Relaxed structures: Fm-3m Al(111) on I41/amd Sn(100)

8 cells of Al(111) on 3 of Sn(100), with [10-1] along [010]; the film is strained by +3.8% and −1.9% in the plane and −0.4% along its normal. The learned potential PET-MAD placed the film on the substrate, for up to three pairs of terminations. DFT then relaxed up to 6 Å on each side of the interface, with the rest of the substrate held and the rest of the film rigid, and the same atoms of each slab alone.

The strained slab of Fm-3m Al(111) alone (Al48), relaxed in r2SCAN+rVV10:
48
Lattice="0 5.8365 0 -9.5558 0 0 0 0 25.6" pbc="T T F"
Al -5.997 1.333 7.07
Al -1.219 1.333 7.07
Al -8.386 2.792 7.07
Al -3.608 2.792 7.07
Al -5.997 4.251 7.07
Al -1.219 4.251 7.07
Al -8.386 5.71 7.07
Al -3.608 5.71 7.07
Al -9.162 1.328 9.377
Al -4.385 1.328 9.377
Al -6.774 2.787 9.377
Al -1.996 2.787 9.377
Al -9.162 4.246 9.377
Al -4.385 4.246 9.377
Al -6.774 5.705 9.377
Al -1.996 5.705 9.377
Al -7.535 1.328 11.656
Al -2.757 1.328 11.656
Al -5.146 2.787 11.656
Al -0.368 2.787 11.656
Al -7.535 4.246 11.656
Al -2.757 4.246 11.656
Al -5.146 5.705 11.656
Al -0.368 5.705 11.656
Al -5.942 1.328 13.943
Al -1.165 1.328 13.943
Al -8.331 2.787 13.943
Al -3.554 2.787 13.943
Al -5.942 4.246 13.943
Al -1.165 4.246 13.943
Al -8.331 5.705 13.943
Al -3.554 5.705 13.943
Al -9.088 1.324 16.223
Al -4.31 1.324 16.223
Al -6.699 2.783 16.223
Al -1.921 2.783 16.223
Al -9.088 4.242 16.223
Al -4.31 4.242 16.223
Al -6.699 5.701 16.223
Al -1.921 5.701 16.223
Al -7.476 1.318 18.53
Al -2.698 1.318 18.53
Al -5.087 2.777 18.53
Al -0.309 2.777 18.53
Al -7.476 4.236 18.53
Al -2.698 4.236 18.53
Al -5.087 5.695 18.53
Al -0.309 5.695 18.53
